Relaxed structures from a DFT study of a vacancy of Pb paired with a vacancy of O at the head-to-tail 90° domain wall on (101) in tetragonal PbTiO3

They can include metastable forms and reference structures, such as a clean host or a free molecule. Learned potentials proposed many of the starting structures, and made any amorphous part.

The defect with the wall at one place (O155Pb51Ti52), relaxed in r2SCAN+rVV10:
258
Lattice="5.7218 7.7498 0 -5.7218 7.7498 0 3.1135 -0.0001 37.0891" pbc="T T T"
O 1.308 1.937 0.4
O 1.309 5.813 0.402
O 1.309 9.687 0.402
O 1.309 13.562 0.401
O -1.545 5.812 0.459
O 4.177 5.812 0.459
O -1.545 9.687 0.458
O 4.177 9.687 0.46
O -0.087 3.875 1.828
O -0.088 7.75 1.828
O 5.635 7.749 1.828
O -0.088 11.624 1.828
Ti -0.29 1.937 2.064
Ti -0.29 5.811 2.064
Ti -0.291 9.687 2.064
Ti -0.29 13.562 2.064
Pb 2.464 3.875 2.183
Pb -3.258 7.748 2.183
Pb 2.463 7.749 2.184
Pb 2.463 11.624 2.184
O 1.261 1.937 3.253
O -1.598 5.81 3.275
O 1.259 5.813 3.256
O 4.124 5.814 3.275
O -1.6 9.687 3.273
O 1.258 9.687 3.257
O 4.126 9.687 3.276
O 1.259 13.561 3.256
O 2.582 3.876 4.675
O -3.14 7.748 4.675
O 2.581 7.75 4.677
O 2.581 11.623 4.677
Ti -3.4 5.811 4.925
Ti 2.321 5.813 4.926
Ti -3.398 9.687 4.921
Ti 2.318 9.687 4.927
Pb -0.662 3.873 5.024
Pb -0.661 7.747 5.026
Pb 5.06 7.75 5.024
Pb -0.66 11.626 5.026
O 1.024 1.937 6.114
O -1.833 5.812 6.114
O 1.024 5.811 6.12
O 3.889 5.813 6.114
O -1.83 9.686 6.107
O 1.021 9.686 6.121
O 3.886 9.686 6.118
O 1.023 13.562 6.119
O -0.518 3.875 7.54
O -0.518 7.748 7.538
O 5.205 7.749 7.54
O -0.518 11.625 7.537
Ti -0.788 5.808 7.782
Ti 4.935 5.815 7.782
Ti -0.784 9.687 7.775
Ti 4.93 9.687 7.782
Pb 1.953 3.878 7.878
Pb -3.768 7.747 7.878
Pb 1.952 7.753 7.897
Pb 1.953 11.62 7.897
O 0.794 1.938 8.949
O -2.085 5.812 8.979
O 0.789 5.82 8.971
O 3.639 5.813 8.98
O -2.085 9.687 8.964
O 0.793 9.687 8.97
O 3.65 9.685 8.995
O 0.791 13.551 8.968
O 2.099 3.88 10.384
O -3.625 7.745 10.382
O 2.105 7.752 10.405
O 2.108 11.62 10.407
Ti 1.82 1.939 10.613
Ti 1.843 5.808 10.633
Ti 1.832 9.686 10.65
Ti 1.846 13.567 10.629
Pb -1.145 7.73 10.722
Pb -1.145 11.645 10.72
Pb -1.144 3.853 10.787
Pb 4.576 7.773 10.783
O 0.532 1.937 11.806
O -2.305 5.811 11.823
O 0.553 5.837 11.846
O 3.414 5.818 11.826
O -2.319 9.684 11.785
O 0.529 9.689 11.833
O 0.553 13.533 11.839
O 3.398 9.685 11.869
O -1.003 7.761 13.221
O -1.005 11.612 13.216
O -1.019 3.885 13.28
O 4.713 7.742 13.285
Ti -1.327 9.688 13.419
Ti -1.255 5.828 13.508
Ti 4.467 5.8 13.504
Pb 1.488 11.706 13.528
Pb 1.49 7.657 13.55
Pb -4.249 7.777 13.63
Ti 4.425 9.689 13.576
Pb 1.472 3.876 13.655
O -2.61 9.684 14.624
O 0.301 1.947 14.661
O -2.582 5.808 14.678
O 3.154 5.826 14.689
O 0.317 5.88 14.697
O 0.257 9.685 14.676
O 0.326 13.482 14.671
O 3.158 9.68 14.81
O 1.589 3.897 16.088
O -4.152 7.741 16.065
Ti 1.278 9.682 16.15
O 1.743 7.816 16.184
O 1.753 11.531 16.208
Ti 1.405 1.954 16.381
Pb -1.36 4.041 16.45
Ti 1.506 5.879 16.426
Ti 1.488 13.535 16.363
Pb 4.189 3.857 16.52
Pb 4.348 7.604 16.476
Pb -1.559 7.782 16.512
O 3.026 5.775 17.495
O -2.73 5.851 17.471
O -2.8 9.671 17.471
O 0.103 9.685 17.523
O 5.722 9.705 17.515
O 0.104 13.551 17.507
O 0.099 5.799 17.553
O 4.33 11.571 18.83
O 4.404 3.867 18.908
O 4.433 7.801 18.869
O -1.337 7.741 18.95
Ti -1.111 5.824 19.221
Ti 4.493 5.875 19.231
Ti -1.073 9.681 19.233
Ti 4.633 9.668 19.312
Pb 1.856 3.915 19.388
Pb -3.888 7.737 19.371
Pb 1.774 11.663 19.382
O 5.905 5.838 20.334
O 3.084 1.941 20.389
O 0.151 5.716 20.426
O 3.103 5.743 20.442
O 0.197 9.74 20.436
O 5.98 9.692 20.432
O 3.12 9.76 20.407
O 3.043 13.539 20.36
O 1.733 3.862 21.821
O 7.473 7.743 21.792
O 1.701 11.648 21.784
O 1.724 7.748 21.917
Ti 1.985 5.867 22.044
Ti 1.996 9.632 21.988
Ti 1.993 1.951 22.073
Pb -0.719 7.764 22.143
Ti 1.98 13.557 22.081
Pb -0.765 3.89 22.201
Pb 4.95 7.74 22.218
Pb -0.766 11.622 22.169
O 0.406 5.784 23.249
O 6.141 5.831 23.25
O 0.401 9.716 23.235
O 3.262 9.688 23.232
O 3.294 1.941 23.265
O 3.273 5.831 23.262
O 6.153 9.665 23.265
O 3.29 13.543 23.254
O 4.817 3.887 24.68
O -0.891 7.749 24.661
O 4.815 7.752 24.672
O 4.823 11.615 24.686
Ti -0.633 5.818 24.915
Ti 5.082 5.81 24.933
Ti -0.629 9.689 24.893
Ti 5.096 9.689 24.93
Pb 2.348 3.889 25.021
Pb -3.367 7.756 25.033
Pb 2.339 7.761 25.005
Pb 2.345 11.6 25.017
O 3.51 1.935 26.098
O 0.662 5.816 26.114
O 3.512 5.819 26.109
O 6.382 5.815 26.121
O 0.662 9.69 26.101
O 3.51 9.684 26.102
O 6.386 9.683 26.127
O 3.511 13.565 26.099
O 2.199 3.878 27.529
O 7.921 7.75 27.532
O 2.194 7.752 27.538
O 2.198 11.623 27.526
Ti 2.466 1.941 27.766
Ti 2.463 5.818 27.774
Ti 2.465 9.685 27.773
Ti 2.465 13.559 27.767
Pb -0.274 3.879 27.885
Pb -0.276 7.754 27.879
Pb 5.45 7.75 27.89
Pb -0.275 11.621 27.881
O 3.76 1.94 28.967
O 0.885 5.812 28.96
O 3.757 5.815 28.974
O 6.609 5.811 28.961
O 0.885 9.691 28.957
O 3.759 9.689 28.972
O 6.611 9.689 28.963
O 3.758 13.56 28.967
O 5.296 3.875 30.389
O -0.425 7.751 30.384
O 5.299 7.75 30.39
O 5.297 11.626 30.39
Ti -0.16 5.814 30.63
Ti 5.564 5.812 30.63
Ti -0.16 9.688 30.629
Ti 5.565 9.689 30.63
Pb 2.826 3.876 30.734
Pb -2.896 7.75 30.732
Pb 2.827 7.75 30.738
Pb 2.826 11.625 30.736
O 3.984 1.937 31.816
O 1.139 5.814 31.826
O 3.985 5.813 31.818
O 6.861 5.812 31.826
O 1.138 9.687 31.825
O 3.985 9.688 31.818
O 6.862 9.688 31.828
O 3.984 13.564 31.816
O 2.672 3.875 33.244
O 2.672 7.75 33.245
O 8.393 7.75 33.243
O 2.673 11.625 33.244
Ti 2.924 1.937 33.485
Ti 2.925 5.812 33.486
Ti 2.925 9.688 33.486
Ti 2.924 13.563 33.485
Pb 0.195 3.875 33.588
Pb 0.195 7.75 33.588
Pb 5.917 7.75 33.587
Pb 0.195 11.625 33.587
O 4.228 1.937 34.686
O 1.352 5.812 34.668
O 4.228 5.812 34.687
O 7.074 5.813 34.668
O 1.352 9.688 34.668
O 4.228 9.688 34.687
O 7.074 9.688 34.669
O 4.228 13.563 34.686
O 5.748 3.875 36.08
O 0.026 7.75 36.079
O 5.748 7.75 36.08
O 5.748 11.625 36.08
Ti 0.215 5.812 36.34
Ti 5.936 5.812 36.34
Ti 0.215 9.687 36.339
Ti 5.936 9.687 36.34
Pb 3.202 3.874 36.411
Pb -2.52 7.749 36.41
Pb 3.201 7.749 36.411
Pb 3.202 11.625 36.411

The defect with the wall at one place (O155Pb51Ti52), relaxed in r2SCAN+rVV10 with forces of up to 0.16 eV/Å left:
258
Lattice="5.7218 7.7498 0 -5.7218 7.7498 0 2.8701 -0.0001 37.0891" pbc="T T T"
O 1.323 1.938 0.397
O 1.323 5.813 0.398
O 1.323 9.687 0.399
O 1.323 13.563 0.398
O -1.529 5.813 0.456
O 4.193 5.813 0.455
O -1.529 9.688 0.455
O 4.192 9.688 0.456
O -0.071 3.876 1.824
O -0.072 7.75 1.825
O 5.651 7.751 1.825
O -0.072 11.626 1.824
Ti -0.273 1.938 2.063
Ti -0.273 5.813 2.063
Ti -0.274 9.688 2.063
Ti -0.273 13.563 2.063
Pb 2.481 3.877 2.184
Pb -3.241 7.75 2.184
Pb 2.48 7.751 2.184
Pb 2.48 11.626 2.185
O 1.277 1.938 3.251
O -1.582 5.811 3.272
O 1.276 5.814 3.254
O 4.14 5.815 3.271
O -1.583 9.688 3.27
O 1.275 9.688 3.254
O 4.141 9.688 3.273
O 1.276 13.562 3.254
O 2.598 3.877 4.673
O -3.125 7.75 4.673
O 2.597 7.752 4.674
O 2.597 11.625 4.674
Ti -3.384 5.813 4.926
Ti 2.338 5.814 4.925
Ti -3.382 9.689 4.922
Ti 2.335 9.688 4.926
Pb -0.646 3.876 5.026
Pb -0.644 7.749 5.027
Pb 5.077 7.752 5.025
Pb -0.644 11.628 5.026
O 1.04 1.939 6.114
O -1.817 5.813 6.112
O 1.04 5.813 6.12
O 3.906 5.815 6.111
O -1.814 9.688 6.105
O 1.037 9.688 6.119
O 3.902 9.689 6.115
O 1.039 13.564 6.119
O -0.504 3.877 7.539
O -0.504 7.75 7.536
O 5.219 7.751 7.539
O -0.504 11.627 7.535
Ti -0.776 1.939 7.782
Ti -0.773 5.811 7.784
Ti -0.769 9.688 7.775
Ti -0.771 13.567 7.781
Pb 1.968 3.881 7.884
Pb -3.752 7.749 7.885
Pb 1.968 7.752 7.899
Pb 1.968 11.623 7.899
O 0.806 1.94 8.954
O -2.071 5.813 8.979
O 0.801 5.822 8.975
O 3.653 5.815 8.976
O -2.072 9.689 8.961
O 0.806 9.688 8.97
O 3.662 9.687 8.991
O 0.804 13.553 8.97
O 2.113 3.883 10.387
O -3.611 7.746 10.386
O 2.123 7.754 10.403
O 2.124 11.622 10.405
Ti 1.836 1.941 10.619
Ti 1.857 5.811 10.639
Ti 1.849 9.687 10.647
Ti 1.86 13.566 10.634
Pb -1.129 7.734 10.728
Pb -1.129 11.643 10.721
Pb -1.127 3.858 10.787
Pb 4.594 7.773 10.778
O 0.553 1.942 11.819
O -2.288 5.808 11.824
O 3.435 5.822 11.82
O -2.301 9.685 11.779
O 0.55 9.688 11.834
O 0.57 13.532 11.844
O 0.573 5.841 11.857
O 3.42 9.689 11.861
O -0.995 7.76 13.222
O -0.99 11.614 13.212
O -0.991 3.89 13.283
O 4.743 7.743 13.28
Ti -1.317 9.69 13.425
Ti -1.248 5.83 13.508
Ti 4.484 5.801 13.495
Pb 1.494 11.681 13.546
Pb 1.499 7.677 13.573
Pb -4.236 7.782 13.641
Ti 4.445 9.689 13.565
Pb 1.481 3.879 13.676
O -2.6 9.692 14.621
O 0.316 1.947 14.677
O -2.567 5.798 14.677
O 3.179 5.841 14.679
O 0.329 5.896 14.723
O 0.253 9.685 14.673
O 0.345 13.476 14.679
O 3.176 9.675 14.782
O 1.577 3.904 16.116
O -4.145 7.742 16.084
O 1.728 7.833 16.219
Ti 1.199 9.678 16.207
O 1.743 11.512 16.239
Ti 1.34 1.953 16.412
Pb -1.476 4.023 16.45
Ti 1.428 13.54 16.371
Pb 4.09 3.854 16.527
Ti 1.401 5.877 16.451
Pb 4.24 7.602 16.456
Pb -1.639 7.788 16.531
O -0.028 1.941 17.546
O -2.75 5.835 17.481
O 2.989 5.79 17.511
O -2.828 9.683 17.501
O 0.024 9.697 17.539
O 0.085 13.564 17.52
O 0.05 5.79 17.586
O 4.205 11.533 18.817
O 4.312 3.888 18.921
O 4.293 7.816 18.858
O -1.47 7.734 18.968
Ti -1.379 5.828 19.229
Ti 4.229 5.867 19.23
Ti -1.35 9.674 19.254
Ti 4.412 9.68 19.341
Pb 1.5 3.948 19.402
Pb 1.369 11.649 19.366
Pb 1.501 15.451 19.377
O 5.724 5.852 20.317
O 2.898 1.947 20.41
O -0.056 5.66 20.42
O 2.894 5.761 20.443
O 2.933 9.739 20.436
O 5.798 9.703 20.443
O -0.011 9.759 20.435
O 2.849 13.539 20.367
O 1.517 3.862 21.816
O 7.242 7.743 21.779
O 1.464 11.647 21.777
O 1.472 7.744 21.902
Ti 1.7 5.867 22.049
Ti 1.726 9.63 21.971
Ti 1.719 1.949 22.074
Pb -1.006 7.773 22.131
Ti 1.705 13.549 22.072
Pb -1.072 3.903 22.198
Pb 4.656 7.732 22.225
Pb -1.061 11.604 22.169
O 0.153 5.779 23.245
O 5.888 5.835 23.245
O 0.141 9.711 23.227
O 2.996 9.684 23.229
O 3.033 13.535 23.241
O 3.04 1.935 23.261
O 3.014 5.838 23.25
O 5.904 9.664 23.265
O 4.56 3.886 24.669
O -1.148 7.744 24.651
O 4.557 7.751 24.663
O 4.564 11.613 24.678
Ti -0.898 5.817 24.914
Ti 4.821 5.807 24.928
Ti -0.892 9.685 24.886
Ti 4.835 9.69 24.925
Pb 2.082 3.886 25.019
Pb -3.632 7.753 25.024
Pb 2.074 7.765 25
Pb 2.077 11.594 25.008
O 3.254 1.933 26.091
O 0.402 5.813 26.107
O 3.256 5.817 26.101
O 6.124 5.813 26.113
O 0.404 9.688 26.09
O 3.254 9.682 26.097
O 6.129 9.682 26.12
O 3.254 13.563 26.092
O 1.948 3.876 27.521
O 7.668 7.748 27.524
O 1.942 7.751 27.532
O 1.946 11.621 27.519
Ti 2.215 1.938 27.762
Ti 2.212 5.817 27.77
Ti 2.215 9.684 27.77
Ti 2.213 13.557 27.763
Pb -0.525 3.877 27.884
Pb 5.199 7.748 27.887
Pb -0.527 7.752 27.877
Pb -0.526 11.618 27.878
O 3.511 1.938 28.96
O 0.636 5.81 28.954
O 3.509 5.813 28.966
O 6.36 5.809 28.954
O 0.636 9.69 28.951
O 3.511 9.687 28.966
O 6.363 9.687 28.957
O 3.509 13.558 28.96
O 5.053 3.874 30.383
O -0.668 7.749 30.379
O 5.056 7.749 30.384
O 5.055 11.625 30.385
Ti -0.401 5.813 30.628
Ti 5.322 5.81 30.627
Ti -0.402 9.687 30.627
Ti 5.324 9.687 30.628
Pb 2.584 3.874 30.732
Pb -3.138 7.749 30.731
Pb 2.585 7.749 30.736
Pb 2.585 11.624 30.734
O 3.744 1.936 31.81
O 0.9 5.813 31.82
O 3.745 5.812 31.812
O 6.622 5.81 31.82
O 0.899 9.686 31.819
O 3.746 9.686 31.813
O 6.623 9.687 31.822
O 3.744 13.563 31.811
O 2.438 3.875 33.239
O 2.438 7.75 33.241
O 8.159 7.749 33.239
O 2.438 11.624 33.24
Ti 2.69 1.937 33.483
Ti 2.691 5.812 33.484
Ti 2.692 9.687 33.484
Ti 2.69 13.562 33.483
Pb -0.039 3.875 33.587
Pb -0.039 7.75 33.587
Pb 5.682 7.75 33.586
Pb -0.039 11.624 33.587
O 3.996 1.937 34.681
O 1.119 5.812 34.664
O 3.996 5.812 34.683
O 6.841 5.812 34.664
O 1.119 9.688 34.664
O 3.996 9.688 34.683
O 6.841 9.687 34.664
O 3.996 13.563 34.682
O 5.519 3.875 36.076
O -0.202 7.75 36.076
O 5.519 7.75 36.076
O 5.519 11.625 36.076
Ti -0.014 5.812 36.339
Ti 5.707 5.813 36.339
Ti -0.014 9.688 36.338
Ti 5.707 9.688 36.339
Pb 2.971 3.875 36.41
Pb 2.971 7.75 36.411
Pb -2.75 7.75 36.41
Pb 2.971 11.626 36.411

The defect with the wall at one place (O155Pb51Ti52), relaxed in r2SCAN+rVV10 with forces of up to 0.15 eV/Å left:
258
Lattice="5.7218 7.7498 0 -5.7218 7.7498 0 2.6089 -0.0001 37.0891" pbc="T T T"
O 1.313 1.938 0.394
O 1.313 5.813 0.395
O 1.313 9.688 0.395
O 1.313 13.563 0.395
O -1.538 5.814 0.452
O 4.184 5.814 0.452
O -1.538 9.688 0.451
O 4.183 9.689 0.453
O -0.081 3.877 1.821
O -0.082 7.752 1.821
O 5.64 7.752 1.821
O -0.082 11.627 1.821
Ti -0.282 1.941 2.064
Ti -0.282 5.816 2.064
Ti -0.282 9.691 2.064
Ti -0.282 13.566 2.064
Pb 2.473 3.881 2.187
Pb -3.249 7.754 2.187
Pb 2.472 7.755 2.188
Pb 2.472 11.63 2.188
O 1.268 1.941 3.25
O -1.592 5.814 3.27
O 1.267 5.816 3.253
O 4.13 5.817 3.269
O -1.593 9.69 3.268
O 1.266 9.69 3.253
O 4.131 9.691 3.271
O 1.267 13.565 3.252
O 2.59 3.88 4.67
O -3.132 7.753 4.67
O 2.59 7.755 4.671
O 2.59 11.628 4.672
Ti -3.388 5.817 4.927
Ti 2.334 5.818 4.926
Ti -3.387 9.692 4.924
Ti 2.331 9.692 4.927
Pb -0.649 3.881 5.03
Pb -0.648 7.753 5.031
Pb 5.073 7.756 5.029
Pb -0.647 11.631 5.03
O 1.034 1.943 6.114
O -1.822 5.816 6.111
O 1.035 5.816 6.119
O 3.901 5.818 6.109
O -1.819 9.691 6.104
O 1.031 9.692 6.117
O 3.898 9.692 6.114
O 1.033 13.568 6.118
O -0.507 3.881 7.537
O -0.508 7.753 7.534
O 5.216 7.755 7.536
O -0.508 11.63 7.533
Ti -0.776 1.943 7.784
Ti -0.774 5.815 7.786
Ti -0.77 9.692 7.777
Ti -0.771 13.571 7.783
Pb 1.969 3.885 7.89
Pb -3.752 7.754 7.89
Pb 1.968 7.756 7.903
Pb 1.969 11.627 7.903
O 0.804 1.944 8.955
O -2.073 5.818 8.978
O 0.799 5.826 8.974
O 3.651 5.819 8.975
O -2.073 9.693 8.962
O 0.804 9.692 8.968
O 3.659 9.692 8.989
O 0.802 13.558 8.969
O 2.109 3.887 10.386
O -3.614 7.751 10.387
O 2.119 7.758 10.401
O 2.12 11.626 10.402
Ti 1.835 1.945 10.623
Ti 1.856 5.816 10.643
Ti 1.849 9.691 10.65
Ti 1.859 13.57 10.637
Pb -1.128 7.739 10.736
Pb -1.128 11.645 10.727
Pb -1.126 3.863 10.792
Pb 4.595 7.775 10.782
O 0.549 1.946 11.82
O -2.292 5.811 11.826
O 3.431 5.826 11.82
O -2.305 9.691 11.783
O 0.547 9.692 11.832
O 0.566 13.538 11.843
O 0.569 5.844 11.857
O 3.416 9.693 11.861
O -1.002 7.762 13.223
O -0.993 11.619 13.213
O -0.994 3.893 13.284
O 4.74 7.747 13.276
Ti -1.316 9.693 13.432
Ti -1.249 5.833 13.512
Ti 4.485 5.804 13.497
Pb 1.507 7.682 13.585
Pb -4.229 7.784 13.648
Ti 4.448 9.691 13.566
Pb 1.5 11.681 13.555
Pb 1.486 3.88 13.684
O -2.599 9.699 14.629
O 0.314 1.947 14.682
O -2.57 5.802 14.679
O 3.176 5.843 14.677
O 0.322 5.897 14.724
O 0.253 9.689 14.667
O 0.343 13.488 14.68
O 3.174 9.675 14.779
O 1.57 3.905 16.121
O -4.136 7.747 16.091
O 1.715 7.831 16.214
Ti 1.198 9.683 16.207
O 1.735 11.523 16.227
Ti 1.338 1.95 16.419
Ti 1.432 13.539 16.369
Pb -1.475 4.014 16.46
Ti 1.381 5.879 16.452
Pb 4.247 7.601 16.46
Pb -1.639 11.602 16.54
Pb -1.624 7.79 16.555
O -0.03 1.932 17.541
O -2.747 5.83 17.49
O 2.971 5.797 17.522
O -2.822 9.694 17.524
O 0.021 9.712 17.526
O 0.089 13.575 17.513
O 0.038 5.785 17.584
O 4.14 11.507 18.817
O 4.215 7.826 18.858
O -1.456 11.654 18.941
O -1.535 7.734 18.982
Ti -1.543 5.837 19.248
Ti 4.069 5.858 19.251
Ti -1.523 9.659 19.281
Pb 1.268 3.955 19.403
Pb 7.006 7.684 19.383
Ti 4.257 9.678 19.383
Pb 1.137 11.62 19.353
O 5.615 5.873 20.34
O 2.796 1.943 20.436
O -0.172 5.624 20.435
O 2.758 5.778 20.447
O -0.126 9.773 20.446
O 2.744 13.549 20.38
O 2.807 9.72 20.468
O 5.68 9.705 20.461
O 1.383 3.853 21.817
O 7.085 7.748 21.778
O 1.307 11.653 21.779
O 1.276 7.737 21.889
Ti 1.414 5.853 22.044
Ti 1.443 9.614 21.967
Ti 1.443 1.943 22.098
Ti 1.42 13.545 22.072
Pb 4.333 3.83 22.17
Pb 4.302 7.718 22.232
Pb -1.343 7.766 22.155
Pb 4.283 11.663 22.198
O 2.784 5.843 23.233
O -0.086 9.706 23.231
O 2.766 9.677 23.222
O 2.806 13.536 23.228
O 2.826 1.924 23.263
O -0.074 5.771 23.25
O 5.657 5.838 23.252
O 5.681 9.666 23.277
O -1.404 7.737 24.64
O 4.298 3.882 24.655
O 4.291 7.749 24.651
O 4.295 11.61 24.662
Ti -1.183 5.808 24.911
Ti 4.535 5.801 24.92
Ti -1.177 9.681 24.881
Ti 4.547 9.686 24.917
Pb 1.787 3.883 25.015
Pb -3.928 7.744 25.022
Pb 1.777 7.759 24.996
Pb 1.778 11.584 25
O 2.982 1.927 26.085
O 0.124 5.802 26.101
O 2.979 5.812 26.091
O 5.844 5.81 26.104
O 0.126 9.686 26.083
O 2.977 9.679 26.089
O 5.846 9.68 26.113
O 2.98 13.56 26.085
O 1.67 3.871 27.511
O 1.663 7.746 27.519
O 7.388 7.744 27.513
O 1.666 11.618 27.508
Ti 1.933 1.934 27.757
Ti 1.928 5.813 27.765
Ti 1.93 9.68 27.764
Ti 1.929 13.552 27.758
Pb -0.811 3.872 27.881
Pb -0.813 7.749 27.875
Pb 4.913 7.745 27.883
Pb -0.812 11.615 27.875
O 0.357 5.806 28.947
O 6.081 5.806 28.946
O 0.356 9.686 28.943
O 6.083 9.684 28.95
O 3.231 1.933 28.953
O 3.228 5.809 28.957
O 3.229 9.683 28.956
O 3.228 13.555 28.952
O 4.775 3.871 30.375
O -0.945 7.746 30.371
O 4.778 7.746 30.376
O 4.777 11.621 30.378
Ti -0.68 5.81 30.625
Ti 5.043 5.808 30.624
Ti -0.681 9.684 30.624
Ti 5.044 9.684 30.625
Pb 2.304 3.873 30.732
Pb -3.419 7.747 30.73
Pb 2.305 7.747 30.735
Pb 2.304 11.622 30.734
O 3.467 1.933 31.804
O 0.622 5.811 31.814
O 3.468 5.809 31.806
O 6.344 5.808 31.814
O 0.622 9.684 31.812
O 3.468 9.684 31.806
O 6.345 9.684 31.816
O 3.467 13.56 31.804
O 2.164 3.873 33.233
O 2.164 7.748 33.235
O 7.885 7.748 33.233
O 2.164 11.623 33.233
Ti 2.414 1.936 33.482
Ti 2.415 5.811 33.483
Ti 2.416 9.686 33.483
Ti 2.415 13.562 33.482
Pb -0.316 3.875 33.588
Pb -0.316 7.75 33.588
Pb 5.406 7.75 33.587
Pb -0.316 11.624 33.588
O 3.724 1.936 34.676
O 0.847 5.811 34.66
O 3.724 5.811 34.677
O 6.569 5.811 34.66
O 0.847 9.686 34.659
O 3.724 9.686 34.678
O 6.569 9.686 34.66
O 3.724 13.561 34.676
O 5.249 3.875 36.072
O -0.472 7.75 36.072
O 5.249 7.75 36.072
O 5.249 11.625 36.072
Ti -0.287 5.814 36.339
Ti 5.434 5.814 36.339
Ti -0.287 9.689 36.338
Ti 5.434 9.689 36.339
Pb 2.695 3.877 36.413
Pb -3.026 7.753 36.413
Pb 2.695 7.752 36.413
Pb 2.695 11.628 36.413
